Relaxed structures from a DFT study of an O vacancy near the interface of amorphous HfO2 on amorphous InGa3Zn2O8

They can include metastable forms and reference structures, such as a clean host or a free molecule. Learned potentials proposed many of the starting structures, and made any amorphous part.

A periodic cell (Ga30Hf40In10O159Zn20), relaxed in r2SCAN:
259
Lattice="11 0 0 0 11 0 0 0 25.96" pbc="T T T"
O 6.391 8.365 0.048
Ga 0.886 4.87 0.191
O 0.563 1.291 0.325
Ga 1.83 9.417 0.519
O 4.343 6.117 0.746
O 0.775 7.933 0.656
O 3.736 9.265 0.659
O 10.326 5.87 0.965
Zn 4.862 2.371 1.105
In 9.732 2.454 1.084
O 7.705 10.017 1.373
Zn 7.31 0.914 1.717
O 1.855 5.394 1.729
O 7.158 5.785 1.838
Zn 7.109 7.941 1.825
In 9.765 9.891 1.853
O 1.021 10.335 1.924
O 3.212 1.847 1.986
Ga 1.363 1.232 2.091
O 6.416 2.557 2.211
Ga 0.682 6.801 2.234
O 0.621 2.972 2.317
O 9.065 7.801 2.256
Ga 4.457 9.608 2.355
Ga 8.982 5.729 2.499
O 9.336 0.945 2.562
O 9.134 3.829 2.646
Zn 2.561 3.675 2.677
In 3.571 6.498 2.679
O 5.661 0.009 2.791
Zn 6.119 4.379 2.874
O 1.978 7.945 2.938
O 5.215 7.979 2.954
O 4.22 4.593 3.403
O 10.711 5.93 3.57
O 3.328 10.234 3.621
Zn 4.105 1.066 3.694
Ga 0.014 4.052 3.767
Ga 1.523 9.647 3.771
O 10.411 9.619 3.938
Zn 8.164 2.742 3.996
O 1.204 0.762 4.061
Ga 6.787 10.709 4.248
O 8.273 6.122 4.292
In 9.25 7.939 4.508
O 1.739 3.925 4.552
O 7.259 8.962 4.569
In 10.141 0.694 4.651
O 6.686 3.723 4.798
Ga 5.706 7.955 4.761
O 3.159 6.464 4.909
O 8.023 0.894 5.046
O 10.072 2.998 5.03
O 3.782 2.246 5.14
Ga 3.313 4.637 5.227
Ga 7.329 5.254 5.561
O 1.574 9.087 5.56
O 5.662 0.16 5.665
O 5.919 6.413 5.662
In 2 1.454 5.945
Zn 5.307 2.942 6.074
Ga 2.692 7.759 6.068
O 4.518 8.535 6.216
O 9.723 7.989 6.524
O 10.958 0.388 6.63
Ga 10.534 3.499 6.782
Zn 0.098 9.332 6.791
Ga 7.152 0.624 6.86
O 4.197 4.439 6.868
Ga 4.626 10.259 6.909
O 1.229 2.89 7.239
O 10.605 5.279 7.163
O 3.015 0.04 7.294
O 7.996 5.151 7.267
Zn 5.619 7.126 7.396
O 6.438 2.227 7.459
Ga 9.179 6.612 7.624
O 2.05 7.393 7.75
O 9.374 2.471 7.781
O 8.474 10.682 7.79
O 5.996 10.471 8.15
Ga 9.963 0.734 8.236
O 7.399 7.575 8.222
Zn 0.951 5.846 8.321
In 7.764 3.529 8.654
O 0.458 9.786 8.707
Ga 4.237 4.598 8.786
Ga 7.528 9.35 8.822
Ga 2.247 10.345 8.848
O 4.561 6.593 8.897
Zn 1.742 2.633 9.012
Zn 5.441 1.542 9.089
O 3.789 2.806 9.164
O 10.234 6.867 9.251
Ga 2.88 7.37 9.456
O 3.556 9.173 9.471
O 6.058 4.556 9.575
O 2.385 5.426 9.627
O 1.96 0.764 9.95
Ga 10.763 8.67 10.042
O 9.896 0.971 10.113
O 7.149 1.995 10.053
In 6.357 6.602 10.151
O 8.97 9.274 10.154
O 6.415 8.88 10.395
O 8.858 4.141 10.497
O 4.832 0.61 10.646
O 1.416 7.857 10.632
Ga 9.553 5.858 10.708
Ga 4.823 9.809 10.749
O 1.119 3.108 10.76
Ga 8.265 0.894 11.021
Zn 0.506 0.435 11.147
In 3.352 1.952 11.182
O 8.134 6.848 11.201
Ga 1.847 4.761 11.414
Zn 7.174 3.46 11.504
O 3.554 3.993 11.691
O 10.994 5.317 11.701
Ga 7.937 8.79 11.683
O 5.11 6.681 11.84
O 0.114 9.604 11.883
In 10.238 3.112 11.993
O 7.65 10.652 12.23
O 4.49 9.314 12.443
O 8.294 2.082 12.507
Ga 4.729 5.067 12.508
Ga 1.158 8.045 12.516
O 10.993 1.296 12.841
O 2.852 0.946 12.933
O 2.126 6.334 12.856
O 6.227 4.116 12.97
Zn 5.702 7.999 13.221
O 1.321 3.735 13.332
O 10.597 7.405 13.41
O 7.593 8.234 13.388
Zn 10.366 10.415 13.47
Zn 3.453 10.221 13.672
O 9.727 4.172 13.814
Hf 0.254 5.514 13.864
Hf 7.409 0.815 14.088
Hf 1.579 1.96 14.09
O 2.101 8.634 14.096
O 4.297 5.257 14.361
Zn 8.928 7.466 14.542
O 5.724 2.028 14.714
Hf 3.163 6.92 14.722
O 8.917 10.691 14.744
Hf 5.726 4.023 15.029
O 4.905 7.947 14.988
O 0.507 10.79 15.071
O 8.465 2.149 15.347
O 6.104 10.625 15.284
O 1.65 5.661 15.384
O 3.044 2.466 15.505
O 7.311 5.083 15.575
O 10.056 5.969 15.605
O 3.287 10.601 15.555
O 0.42 2.195 15.762
Hf 9.111 4.11 15.795
Hf 9.938 0.867 16.113
Hf 4.593 1.007 16.125
O 7.931 7.899 16.165
Hf 1.548 9.471 16.155
Hf 6.149 8.881 16.429
O 2.67 7.678 16.614
O 10.964 8.132 16.712
O 5.403 3.964 17.028
Hf 1.816 3.02 17.149
O 10.931 4.132 17.056
Hf 0.656 6.227 17.076
O 10.083 10.41 17.524
O 5.941 1.234 17.634
O 5.447 7.21 17.559
O 8.411 4.297 17.715
Hf 9.11 8.519 17.749
Hf 6.821 5.655 17.79
O 3.482 1.905 17.902
O 9.497 1.853 17.902
O 4.92 9.742 17.936
O 7.464 9.716 17.919
O 2.126 10.122 17.899
O 2.158 4.857 18.029
Hf 3.653 8.117 18.424
O 1.029 1.827 18.573
O 8.202 6.872 18.693
Hf 5.26 2.873 18.803
Hf 10.018 3.671 18.895
O 10.712 5.796 18.9
O 1.62 7.546 18.989
Hf 6.369 10.955 19.226
Hf 10.018 0.44 19.279
Hf 2.634 0.536 19.32
O 6.027 4.821 19.416
O 10.094 8.473 19.561
O 3.813 6.523 19.697
O 6.875 2.134 19.841
Hf 1.742 5.658 19.923
O 4.594 0.956 20.009
O 3.214 9.447 20.084
O 8.307 10.836 20.145
O 0.74 10.82 20.177
O 0.681 3.945 20.326
O 8.806 4.544 20.265
O 4.163 3.471 20.436
Hf 9.424 6.524 20.443
O 9.806 2.114 20.494
Hf 0.937 8.804 20.502
O 6.101 9.76 20.956
O 2.327 1.645 21.145
Hf 4.727 5.359 21.157
Hf 7.607 3.275 21.321
O 0.37 6.827 21.264
O 8.03 7.714 21.346
Hf 0.52 2.344 21.537
O 2.626 5.621 21.743
Hf 4.341 9.014 21.818
Hf 8.064 9.655 21.839
O 10.202 9.556 21.941
Hf 4.181 2.048 21.985
O 6.612 4.908 22.007
O 5.299 7.186 22.017
O 2.233 8.477 22.145
O 9.114 5.729 22.464
O 4.163 10.969 22.495
O 6.188 2.116 22.579
O 4.212 4.011 22.898
O 8.636 2.875 23.022
Hf 7.243 6.686 22.976
O 0.426 3.516 23.137
Hf 1.586 6.8 23.07
O 0.38 0.974 23.221
O 8.588 10.8 23.539
O 7.215 8.71 23.557
Hf 10.613 10.195 23.757
Hf 9.614 4.46 23.945
O 0.227 8.228 23.927
O 4.28 8.937 23.915
O 3.145 1.728 23.999
O 3.113 6.462 24.351
Hf 3.863 10.843 24.439
Hf 7.082 2.268 24.459
O 0.304 5.82 24.519
O 5.796 6.017 24.519
Hf 1.239 2.204 24.648
Hf 4.093 4.619 24.729
O 8.506 6.447 24.767
O 1.87 10.342 24.894
O 5.836 0.302 25.008
O 8.034 3.906 25.197
Hf 7.474 10.013 25.221
O 5.418 3.177 25.408
O 2.333 3.859 25.433
Hf 10.178 7.392 25.432
Hf 4.679 7.568 25.378
O 10.68 3.523 25.54
O 9.595 9.43 25.556
O 8.187 1.232 25.836
Zn 7.115 5.445 25.925

A periodic cell (Ga30Hf40In10O159Zn20, charge -1, net moment 1 μB), relaxed in r2SCAN:
259
Lattice="11 0 0 0 11 0 0 0 25.96" pbc="T T T"
Ga 0.882 4.831 0.182
O 0.606 1.327 0.399
Ga 1.826 9.341 0.601
O 4.543 5.663 0.661
O 3.35 8.284 0.758
O 10.324 5.862 0.916
O 0.35 8.22 0.9
Zn 4.853 1.8 1.008
In 9.759 2.428 1.107
O 7.728 9.913 1.3
O 1.858 5.55 1.628
Zn 7.356 0.815 1.748
O 7.189 5.845 1.702
Zn 7.038 7.956 1.816
In 9.812 9.746 1.867
Ga 4.615 10 2.005
O 1.135 10.398 1.984
Ga 1.438 1.302 2.142
O 3.213 2.003 2.127
O 6.268 2.651 2.096
Zn 5.719 4.562 2.06
Ga 0.537 6.798 2.258
O 0.652 3.057 2.368
In 3.512 6.802 2.42
O 8.983 7.737 2.372
O 9.364 0.834 2.464
O 8.942 3.737 2.551
Ga 8.901 5.635 2.552
Zn 2.671 3.849 2.674
O 5.237 8.104 2.828
O 5.905 0.169 3.073
O 1.762 7.897 3.091
O 4.254 4.934 3.343
O 10.627 5.812 3.537
O 3.471 10.179 3.507
Zn 7.571 2.876 3.611
Zn 4.129 1.041 3.736
Ga 1.637 9.693 3.737
Ga 0.195 4.083 3.881
O 10.282 9.638 3.996
O 1.22 0.776 4.077
O 8.221 6.02 4.324
In 10.123 0.785 4.516
O 1.936 4.285 4.535
In 9.044 7.952 4.526
Ga 6.812 10.662 4.558
Ga 5.419 7.906 4.689
O 7.094 8.88 4.72
O 3.468 6.921 4.871
O 8.077 0.998 4.989
O 10.275 2.975 5.024
O 6.609 3.559 5.081
Ga 3.497 5.07 5.152
O 3.708 2.024 5.26
Ga 7.204 5.191 5.558
O 1.641 9.316 5.582
O 5.887 6.447 5.689
O 5.905 0.266 6.038
In 1.933 1.297 6.031
Zn 5.091 2.917 6.188
Ga 2.774 8.028 6.15
O 4.582 8.705 6.358
O 9.745 7.926 6.48
O 10.854 0.355 6.572
Zn 0.027 9.345 6.666
Ga 7.503 1.155 6.808
Ga 10.451 3.416 6.799
O 4.095 4.548 6.841
Ga 4.755 10.39 7.139
O 1.088 2.724 7.309
O 7.91 5.215 7.289
O 10.521 5.171 7.285
O 3.045 0.042 7.401
Zn 5.673 7.239 7.397
O 9.114 2.33 7.594
O 6.331 2.36 7.595
Ga 9.12 6.627 7.626
O 2.032 7.449 7.727
O 8.334 10.777 7.82
Ga 9.966 0.628 8.24
O 7.405 7.665 8.245
Zn 0.932 5.886 8.267
In 7.709 3.631 8.691
O 0.384 9.85 8.67
O 5.777 10.417 8.659
Ga 4.218 4.672 8.775
O 4.556 6.66 8.878
Ga 7.456 9.437 8.872
Ga 2.197 10.355 8.896
Zn 1.763 2.671 9.031
Zn 5.474 1.548 9.186
O 3.772 2.875 9.154
O 10.208 6.912 9.222
Ga 2.862 7.402 9.457
O 6.013 4.619 9.638
O 2.37 5.478 9.605
O 3.464 9.194 9.575
O 1.954 0.788 9.986
Ga 10.722 8.698 10.012
O 9.926 1.034 10.082
O 7.193 2.048 10.087
In 6.336 6.656 10.179
O 8.952 9.345 10.152
O 8.876 4.165 10.472
O 6.432 8.838 10.507
O 1.346 7.858 10.611
Ga 9.562 5.884 10.682
Ga 4.876 9.911 10.663
O 4.868 0.735 10.817
O 1.131 3.154 10.778
Ga 8.304 0.921 11.02
Zn 0.505 0.456 11.174
In 3.324 2.012 11.203
O 8.154 6.863 11.209
Ga 1.844 4.828 11.399
Zn 7.193 3.469 11.534
O 3.531 4.038 11.706
O 10.984 5.344 11.699
Ga 7.959 8.798 11.7
O 5.073 6.707 11.86
O 0.088 9.624 11.876
In 10.252 3.139 11.995
O 7.7 10.675 12.232
O 4.502 9.392 12.381
O 8.316 2.1 12.518
Ga 4.741 5.082 12.506
Ga 1.132 8.064 12.497
O 2.104 6.347 12.831
O 2.806 0.961 12.932
O 10.971 1.307 12.858
O 6.233 4.136 12.98
Zn 5.674 8.081 13.176
O 1.29 3.75 13.355
O 10.585 7.428 13.421
O 7.575 8.252 13.398
Zn 10.329 10.409 13.466
Zn 3.441 10.237 13.625
O 9.704 4.193 13.803
Hf 0.236 5.531 13.863
Hf 7.404 0.815 14.072
Hf 1.565 1.977 14.092
O 2.104 8.634 14.067
O 4.28 5.249 14.359
Zn 8.916 7.471 14.526
O 5.718 2.021 14.688
Hf 3.163 6.923 14.693
O 8.883 10.669 14.75
Hf 5.702 4.011 15.025
O 4.9 7.948 14.96
O 0.462 10.728 15.068
O 8.472 2.137 15.338
O 6.091 10.614 15.265
O 1.644 5.679 15.364
O 3.05 2.478 15.494
O 3.263 10.601 15.525
O 7.292 5.062 15.586
O 10.05 5.957 15.613
O 0.441 2.122 15.785
Hf 9.099 4.098 15.785
Hf 9.924 0.83 16.109
Hf 4.586 0.989 16.094
O 7.929 7.872 16.149
Hf 1.552 9.449 16.137
Hf 6.146 8.858 16.399
O 2.689 7.665 16.596
O 10.974 8.102 16.71
O 5.385 3.922 17.015
O 10.935 4.095 17.028
Hf 0.66 6.198 17.069
Hf 1.82 2.972 17.151
O 5.457 7.173 17.537
O 10.066 10.372 17.517
O 5.933 1.197 17.599
O 8.417 4.253 17.706
Hf 9.11 8.479 17.729
Hf 6.827 5.615 17.78
O 3.473 1.848 17.882
O 9.499 1.813 17.894
O 4.912 9.701 17.906
O 7.459 9.678 17.893
O 2.096 10.101 17.891
O 2.162 4.809 18.01
Hf 3.671 8.059 18.412
O 1.023 1.789 18.59
O 8.22 6.825 18.663
Hf 5.259 2.832 18.783
Hf 10.035 3.625 18.881
O 10.733 5.737 18.896
O 1.632 7.489 18.965
Hf 6.368 10.919 19.188
Hf 10.027 0.398 19.267
Hf 2.639 0.488 19.314
O 6.029 4.768 19.39
O 10.114 8.412 19.532
O 3.815 6.454 19.671
O 6.89 2.084 19.787
Hf 1.759 5.597 19.912
O 4.602 0.917 19.978
O 3.222 9.402 20.063
O 8.309 10.786 20.111
O 8.826 4.5 20.242
O 0.732 10.768 20.199
O 0.695 3.886 20.336
O 4.141 3.428 20.397
Hf 9.439 6.474 20.429
O 9.812 2.067 20.477
Hf 0.952 8.741 20.474
O 6.083 9.704 20.896
O 2.339 1.584 21.139
Hf 4.737 5.296 21.155
Hf 7.632 3.199 21.283
O 0.391 6.781 21.257
O 8.004 7.639 21.283
Hf 0.533 2.269 21.53
O 2.64 5.561 21.728
Hf 4.334 8.979 21.827
Hf 8.013 9.584 21.782
O 6.642 4.853 21.941
O 10.165 9.413 21.919
Hf 4.201 2.018 21.966
O 5.277 7.141 21.992
O 2.269 8.414 22.112
O 9.138 5.684 22.447
O 6.224 2.076 22.504
O 4.185 10.928 22.476
O 8.711 2.781 22.948
O 4.261 3.955 22.865
Hf 7.232 6.617 22.934
O 0.471 3.426 23.136
Hf 1.631 6.742 23.061
O 0.401 0.876 23.249
O 8.543 10.777 23.441
O 7.167 8.651 23.471
Hf 10.526 10.135 23.687
Hf 9.653 4.364 23.875
O 3.178 1.713 23.959
O 0.401 8.259 24.007
O 4.277 8.899 23.964
O 3.118 6.302 24.341
Hf 7.127 2.167 24.411
O 5.811 5.911 24.417
Hf 3.969 10.859 24.449
O 0.315 5.786 24.472
Hf 1.275 2.124 24.674
O 8.501 6.538 24.708
O 5.989 0.266 24.803
Hf 4.155 4.428 24.779
O 8.004 3.918 25.03
O 2.1 10.41 25.112
Hf 7.459 9.88 25.162
Hf 4.613 7.417 25.314
O 5.419 2.93 25.374
Hf 10.2 7.346 25.37
O 9.508 9.357 25.389
O 10.672 3.491 25.521
O 2.327 3.785 25.454
Zn 7.193 5.484 25.807
O 8.214 1.26 25.879
O 6.287 8.32 25.939

A periodic cell (Ga30Hf40In10O159Zn20, charge +2), relaxed in r2SCAN:
259
Lattice="11 0 0 0 11 0 0 0 25.96" pbc="T T T"
O 6.372 8.364 0.079
Ga 0.897 4.874 0.173
O 0.541 1.289 0.351
Ga 1.82 9.422 0.524
O 0.733 7.963 0.685
O 3.719 9.24 0.7
O 4.344 6.152 0.794
O 10.315 5.878 0.976
Zn 4.833 2.369 1.069
In 9.73 2.445 1.075
O 7.696 10.016 1.413
Zn 7.274 0.909 1.696
O 1.84 5.388 1.736
O 7.149 5.757 1.842
Zn 7.101 7.909 1.821
In 9.755 9.887 1.847
O 1.004 10.334 1.945
O 3.209 1.836 1.995
Ga 1.354 1.227 2.094
Ga 0.653 6.787 2.229
O 6.351 2.514 2.253
O 0.623 2.96 2.344
O 9.044 7.795 2.295
Ga 4.444 9.581 2.371
Ga 8.973 5.705 2.495
O 9.335 0.945 2.583
O 9.114 3.804 2.642
Zn 2.549 3.675 2.675
In 3.542 6.501 2.683
O 5.656 10.971 2.816
Zn 6.098 4.366 2.864
O 1.939 7.926 2.964
O 5.202 7.968 2.991
O 4.205 4.584 3.413
O 10.694 5.905 3.577
O 3.311 10.229 3.621
Zn 4.109 1.053 3.685
Ga 0.014 4.041 3.777
Ga 1.508 9.638 3.767
O 10.377 9.621 3.948
Zn 8.145 2.726 3.979
O 1.191 0.754 4.076
O 8.255 6.103 4.292
Ga 6.772 10.676 4.258
In 9.235 7.919 4.498
In 10.127 0.693 4.637
O 1.736 3.923 4.572
O 7.243 8.943 4.604
O 6.675 3.702 4.801
Ga 5.695 7.928 4.779
O 3.173 6.477 4.903
O 8.005 0.87 5.023
O 10.066 2.974 5.027
O 3.772 2.2 5.145
Ga 3.304 4.653 5.224
Ga 7.321 5.232 5.56
O 1.565 9.09 5.555
O 5.652 0.145 5.664
O 5.911 6.391 5.674
In 1.991 1.433 5.938
Zn 5.282 2.927 6.076
Ga 2.683 7.762 6.061
O 4.513 8.527 6.214
O 9.73 7.955 6.5
O 10.934 0.365 6.605
Ga 10.518 3.477 6.783
Zn 0.089 9.306 6.784
Ga 7.13 0.606 6.864
O 4.177 4.428 6.852
Ga 4.617 10.245 6.915
O 1.2 2.833 7.236
O 10.611 5.25 7.167
O 3.003 0.021 7.275
O 8.012 5.124 7.25
O 6.428 2.212 7.448
Zn 5.624 7.104 7.406
Ga 9.177 6.594 7.618
O 2.039 7.385 7.731
O 8.466 10.654 7.749
O 9.342 2.441 7.75
O 5.998 10.445 8.131
Ga 9.945 0.711 8.211
O 7.408 7.559 8.189
Zn 0.936 5.845 8.336
In 7.76 3.518 8.658
O 0.45 9.777 8.683
Ga 4.214 4.604 8.782
Ga 7.527 9.327 8.806
Ga 2.238 10.34 8.843
O 4.549 6.598 8.888
Zn 1.737 2.64 9.008
Zn 5.432 1.583 9.099
O 3.777 2.811 9.141
O 10.229 6.859 9.234
Ga 2.87 7.369 9.441
O 3.555 9.171 9.433
O 6.046 4.564 9.507
O 2.385 5.42 9.608
O 1.94 0.763 9.921
Ga 10.758 8.675 10.039
O 9.891 0.943 10.071
O 7.144 1.998 10.052
O 8.961 9.263 10.124
In 6.341 6.586 10.158
O 6.408 8.867 10.364
O 8.851 4.139 10.472
O 4.795 0.604 10.6
O 1.413 7.852 10.607
O 1.128 3.107 10.749
Ga 9.549 5.852 10.705
Ga 4.822 9.807 10.729
Ga 8.276 0.895 11.011
Zn 0.5 0.429 11.132
In 3.328 1.949 11.18
O 8.127 6.846 11.17
Ga 1.851 4.759 11.427
Zn 7.214 3.456 11.535
O 3.562 3.988 11.663
O 10.987 5.304 11.685
Ga 7.929 8.792 11.667
O 5.093 6.671 11.828
O 0.101 9.588 11.853
In 10.26 3.115 12.017
O 7.644 10.65 12.201
O 4.494 9.311 12.418
O 8.324 2.075 12.491
Ga 4.723 5.057 12.512
Ga 1.154 8.028 12.503
O 10.992 1.276 12.812
O 2.12 6.312 12.831
O 2.84 0.926 12.914
O 6.23 4.118 12.959
Zn 5.699 7.994 13.212
O 1.299 3.709 13.316
O 10.589 7.392 13.384
O 7.593 8.223 13.364
Zn 10.373 10.405 13.462
Zn 3.457 10.205 13.663
O 9.712 4.179 13.807
Hf 0.249 5.508 13.865
Hf 7.406 0.806 14.091
Hf 1.572 1.928 14.098
O 2.098 8.62 14.071
O 4.296 5.25 14.355
Zn 8.92 7.452 14.536
O 5.721 2.028 14.71
Hf 3.164 6.919 14.719
O 8.924 10.686 14.73
Hf 5.733 4.022 15.031
O 4.905 7.946 14.974
O 0.527 10.814 15.049
O 8.455 2.143 15.34
O 6.11 10.622 15.272
O 1.649 5.659 15.376
O 3.031 2.449 15.494
O 3.29 10.588 15.541
O 7.317 5.08 15.573
O 10.057 5.966 15.598
O 0.396 2.214 15.752
Hf 9.114 4.102 15.801
Hf 9.934 0.869 16.111
Hf 4.588 1.002 16.119
O 7.931 7.897 16.157
Hf 1.544 9.475 16.153
Hf 6.151 8.879 16.424
O 2.67 7.685 16.603
O 10.964 8.132 16.701
O 5.399 3.972 17.023
Hf 1.812 3.026 17.143
O 10.931 4.14 17.061
Hf 0.657 6.227 17.074
O 10.095 10.41 17.516
O 5.938 1.238 17.628
O 5.446 7.214 17.551
O 8.413 4.299 17.717
Hf 9.112 8.521 17.74
Hf 6.825 5.66 17.786
O 3.48 1.905 17.892
O 9.493 1.853 17.899
O 4.92 9.748 17.929
O 7.468 9.722 17.907
O 2.121 10.126 17.893
O 2.159 4.859 18.029
Hf 3.655 8.12 18.416
O 1.029 1.842 18.573
O 8.205 6.879 18.694
Hf 5.257 2.878 18.793
Hf 10.018 3.672 18.898
O 10.716 5.799 18.907
O 1.621 7.545 18.981
Hf 6.359 10.952 19.212
Hf 10.002 0.434 19.278
Hf 2.624 0.543 19.311
O 6.029 4.826 19.413
O 10.095 8.48 19.558
O 3.817 6.534 19.697
O 6.866 2.139 19.843
Hf 1.742 5.657 19.922
O 4.587 0.961 20.006
O 3.207 9.447 20.081
O 8.289 10.834 20.145
O 0.728 10.823 20.174
O 0.68 3.948 20.341
O 8.81 4.55 20.272
O 4.152 3.478 20.422
Hf 9.423 6.533 20.44
O 9.802 2.113 20.492
Hf 0.943 8.806 20.484
O 6.084 9.754 20.948
Hf 4.733 5.364 21.139
O 2.323 1.637 21.151
Hf 7.61 3.274 21.313
O 0.369 6.841 21.267
O 8.023 7.717 21.359
Hf 0.518 2.341 21.534
O 2.628 5.636 21.745
Hf 4.33 9.011 21.818
Hf 8.028 9.661 21.839
O 10.158 9.574 21.948
Hf 4.186 2.042 21.957
O 6.613 4.908 22.009
O 5.293 7.184 22.034
O 2.229 8.492 22.15
O 9.117 5.733 22.48
O 4.173 10.969 22.496
O 6.19 2.116 22.591
O 4.209 4.002 22.876
O 8.643 2.865 23.02
Hf 7.236 6.681 22.975
Hf 1.588 6.815 23.058
O 0.371 0.966 23.234
O 0.434 3.501 23.154
O 7.193 8.71 23.576
O 8.543 10.819 23.563
Hf 10.567 10.209 23.749
Hf 9.625 4.446 23.932
O 0.226 8.253 23.937
O 4.264 8.941 23.932
O 3.15 1.739 24.003
Hf 7.102 2.257 24.45
O 3.102 6.445 24.372
Hf 3.874 10.855 24.434
O 0.308 5.828 24.525
O 5.779 6.002 24.537
Hf 1.243 2.186 24.655
Hf 4.087 4.598 24.693
O 8.488 6.465 24.785
O 1.895 10.386 24.937
O 5.835 0.309 25.061
O 8.043 3.901 25.192
Hf 7.456 9.991 25.232
O 5.426 3.181 25.416
Hf 10.172 7.391 25.416
Hf 4.665 7.552 25.374
O 2.341 3.843 25.455
O 10.687 3.527 25.553
O 9.57 9.431 25.582
O 8.198 1.249 25.88
Zn 7.114 5.432 25.916
